Relaxed surfaces of NbVO5 (Pnma)

Miller indices refer to the conventional cell with roughly a = 11.9 Å, b = 5.6 Å, c = 7.0 Å. A slab's termination, or an adsorbate's site, needn't be the most stable one. Unless it was free, the lattice is the bulk crystal's, which may come from another functional.

A (101) slab (8 Nb, 40 O and 8 V atoms), relaxed in r2SCAN with the first 20 atoms held:
56
Lattice="5.5573 0 0 0 13.7989 0 0 0 26.8262" pbc="T T F"
V 4.168 10.724 11.507
O 4.168 5.143 11.93
O 4.168 9.067 12.009
Nb 4.168 7.12 12.117
O 2.786 11.488 12.096
O 5.55 11.488 12.096
O 4.168 2.369 12.353
Nb 1.389 12.811 12.825
O 0 0.169 13.413
O 2.779 0.169 13.413
O 0 7.068 13.413
O 2.779 7.068 13.413
Nb 4.168 1.326 14.001
O 1.389 11.768 14.473
O 0.007 2.649 14.731
O 2.772 2.649 14.731
Nb 1.389 7.017 14.71
O 1.389 5.07 14.817
O 1.389 8.994 14.896
V 1.389 3.413 15.319
O 3.976 11.451 6.853
O 1.484 3.393 7.258
O 0.639 12.816 8.334
Nb 4.42 12.089 8.355
O 1.323 5.702 8.7
O 1.365 8.572 8.849
O 3.298 13.569 8.841
Nb 1.213 3.855 8.872
O 1.235 1.611 9.119
V 1.638 0.063 9.317
V 1.387 7.225 9.697
O 5.055 3.557 9.834
O 4.167 10.814 9.756
O 2.478 3.614 10.415
O 2.82 7.132 10.652
O 5.547 7.144 10.696
O 1.396 13.512 10.977
V 3.994 3.658 11.165
V 1.215 10.479 15.661
O 4.175 0.625 15.85
O 2.768 6.993 16.131
O 0.041 7.005 16.174
O 5.257 10.523 16.412
O 2.276 10.58 16.993
O 1.388 3.323 17.071
V 4.166 6.912 17.129
V 4.416 0.275 17.509
O 4.014 12.526 17.708
O 0.519 0.568 17.985
O 4.143 5.565 17.977
Nb 3.992 10.282 17.954
O 4.102 8.435 18.126
O 3.417 1.32 18.493
Nb 1.642 2.048 18.472
O 4.263 10.744 19.568
O 1.197 2.686 19.974

A (201) slab (12 Nb, 60 O and 12 V atoms), relaxed in r2SCAN with the first 34 atoms held:
84
Lattice="5.5573 0 0 0 18.3498 0 0 0 28.368" pbc="T T F"
O 1.389 9.204 11.637
Nb 1.389 2.828 11.744
O 0 4.114 11.919
O 2.779 4.114 11.919
Nb 4.168 5.399 12.095
O 4.168 17.374 12.202
O 0.007 6.889 12.35
O 2.772 6.889 12.35
O 2.786 11.496 12.326
O 5.55 11.496 12.326
V 1.389 7.803 12.655
Nb 4.168 15.569 12.942
V 4.168 11.943 13.181
O 4.168 13.64 13.415
O 1.389 2.383 13.643
O 4.168 5.239 14.074
O 0 15.946 14.184
O 2.779 15.946 14.184
O 1.389 8.304 14.294
O 4.168 11.16 14.725
O 1.389 18.252 14.953
V 1.389 1.6 15.187
Nb 1.389 16.324 15.426
V 4.168 5.74 15.713
O 0.007 2.047 16.042
O 2.772 2.047 16.042
O 2.786 6.654 16.018
O 5.55 6.654 16.018
O 1.389 14.519 16.166
Nb 1.389 8.143 16.273
O 0 9.429 16.449
O 2.779 9.429 16.449
Nb 4.168 10.715 16.624
O 4.168 4.339 16.731
O 3.878 0.22 6.514
O 4.174 10.418 7.101
O 2.301 2.595 7.264
O 3.409 5.504 7.644
Nb 3.677 1.277 7.81
O 5.198 2.442 7.834
O 0.552 5.034 7.986
V 1.039 3.393 8.15
O 4.648 7.798 8.415
V 4.613 6.064 8.505
Nb 4.245 9.739 8.656
O 1.385 15.53 9.304
O 3.825 0.243 9.412
O 2.754 10.359 9.642
O 0.08 10.561 9.589
O 1.474 3.058 9.723
O 4.259 5.682 10.146
O 1.459 12.883 10.342
V 1.395 14.699 10.657
Nb 1.435 11.102 10.835
V 4.127 0.405 11.182
O 5.54 1.331 11.344
O 2.806 1.354 11.594
O 2.799 15.123 11.561
O 5.536 15.086 11.561
O 0.028 12.188 16.774
O 0.021 16.769 16.807
O 2.757 16.806 16.807
O 2.761 12.211 17.024
V 1.349 13.138 17.186
Nb 4.213 2.44 17.533
V 4.174 17.194 17.711
O 4.237 0.66 18.026
O 1.48 7.86 18.222
O 4.253 10.485 18.645
O 5.533 3.183 18.726
O 2.859 2.982 18.779
O 1.046 13.3 18.955
O 4.164 16.363 19.064
Nb 1.466 3.803 19.712
V 1.835 7.479 19.863
O 1.87 5.745 19.953
V 3.818 10.149 20.218
O 3.331 8.509 20.382
O 2.419 11.101 20.534
Nb 0.899 12.266 20.558
O 0.63 8.039 20.724
O 5.079 10.948 21.104
O 1.396 3.124 21.267
O 1.099 13.323 21.854

A (101) slab (8 Nb, 40 O and 8 V atoms), relaxed in r2SCAN:
56
Lattice="5.5573 0 0 0 13.7989 0 0 0 28.04" pbc="T T F"
O 4.168 11.353 7.516
O 2.885 3.59 7.661
O 5.451 3.59 7.661
V 4.168 3.948 8.521
O 4.168 5.894 8.807
V 4.168 10.965 9.033
O 4.168 9.115 9.154
Nb 4.168 7.366 9.841
O 0.05 11.659 9.772
O 2.729 11.659 9.772
O 4.168 2.753 10.054
Nb 1.389 12.799 10.671
O 0.029 0.329 10.835
O 2.75 0.329 10.835
O 0.055 7.162 10.974
O 2.724 7.162 10.974
Nb 4.168 1.538 11.386
O 1.389 9.149 12.323
Nb 1.389 6.971 12.36
O 1.389 11.983 12.371
O 0.005 2.65 12.46
O 2.774 2.65 12.46
O 1.389 5.14 12.504
V 1.389 3.388 13.066
O 4.168 0.479 13.311
V 1.389 10.483 13.297
O 0 7.23 13.763
O 2.779 7.23 13.763
O 0 10.441 14.277
O 2.779 10.441 14.277
O 1.389 3.394 14.728
V 4.168 7.189 14.743
V 4.168 0.484 14.974
O 4.168 12.531 15.536
O 2.783 1.222 15.58
O 5.553 1.222 15.58
O 4.168 5.688 15.669
O 4.168 8.523 15.717
Nb 4.168 10.7 15.68
Nb 1.389 2.334 16.654
O 2.833 10.51 17.066
O 5.503 10.51 17.066
O 2.808 3.543 17.205
O 5.528 3.543 17.205
Nb 4.168 4.872 17.369
O 1.389 1.119 17.986
Nb 1.389 10.305 18.199
O 2.829 6.012 18.268
O 5.507 6.012 18.268
O 1.389 8.556 18.886
V 1.389 6.706 19.007
O 1.389 11.777 19.233
V 1.389 13.723 19.519
O 0.106 0.283 20.379
O 2.672 0.283 20.379
O 1.389 6.319 20.523
